Relaxed surfaces of SnNb8O21 (P2/c)

Miller indices refer to the conventional cell with roughly a = 27.1 Å, b = 4.9 Å, c = 5.6 Å, beta = 91.5°. A slab's termination, or an adsorbate's site, needn't be the most stable one. Unless it was free, the lattice is the bulk crystal's, which may come from another functional.

A (100) slab (16 Nb, 42 O and 2 Sn atoms), relaxed in r2SCAN with the first 40 atoms held:
60
Lattice="4.8936 0 0 0 5.5803 0 0 0 40.8461" pbc="T T F"
O 4.493 0.02 12.382
O 0.4 2.81 12.382
O 2.66 1.881 13.602
O 2.234 4.671 13.602
Nb 3.715 0.446 14.049
Nb 1.179 3.236 14.049
O 0.322 1.386 14.879
O 4.571 4.176 14.879
O 2.771 0.279 15.961
O 2.122 3.069 15.961
Nb 1.262 1.192 16.782
Nb 3.632 3.982 16.782
O 4.638 2.542 17.164
O 0.255 5.332 17.164
O 1.934 1.634 18.519
O 2.96 4.424 18.519
O 4.627 0.741 19.879
O 0.266 3.531 19.879
Nb 1.261 2.081 20.255
Nb 3.632 4.871 20.255
O 2.105 0.187 21.063
O 2.788 2.978 21.063
O 0.342 1.902 22.165
O 4.552 4.692 22.165
Nb 1.186 0.007 22.972
Nb 3.708 2.798 22.972
O 2.714 1.347 23.349
O 2.18 4.138 23.349
O 0.517 0.455 24.709
O 4.376 3.245 24.709
O 2.18 2.353 26.069
O 2.714 5.143 26.069
Nb 1.186 0.902 26.446
Nb 3.708 3.693 26.446
O 4.552 1.798 27.253
O 0.342 4.589 27.253
O 2.105 0.722 28.355
O 2.788 3.513 28.355
Nb 3.632 1.619 29.162
Nb 1.261 4.409 29.162
O 0.069 0.408 7.359
O 4.824 3.198 7.359
Nb 3.819 1.654 8.18
Nb 1.074 4.445 8.18
O 2.464 0.314 8.325
O 2.43 3.104 8.325
O 4.468 1.801 9.927
O 0.426 4.591 9.927
Sn 1.121 0.926 11.138
Sn 3.773 3.716 11.138
O 4.629 0.169 29.544
O 0.265 2.959 29.544
O 2.978 2.044 30.903
O 1.915 4.834 30.903
O 0.083 0.72 32.703
Nb 3.54 2.14 32.71
O 4.81 3.51 32.703
Nb 1.353 4.93 32.71
O 2.586 0.508 33.486
O 2.308 3.298 33.486
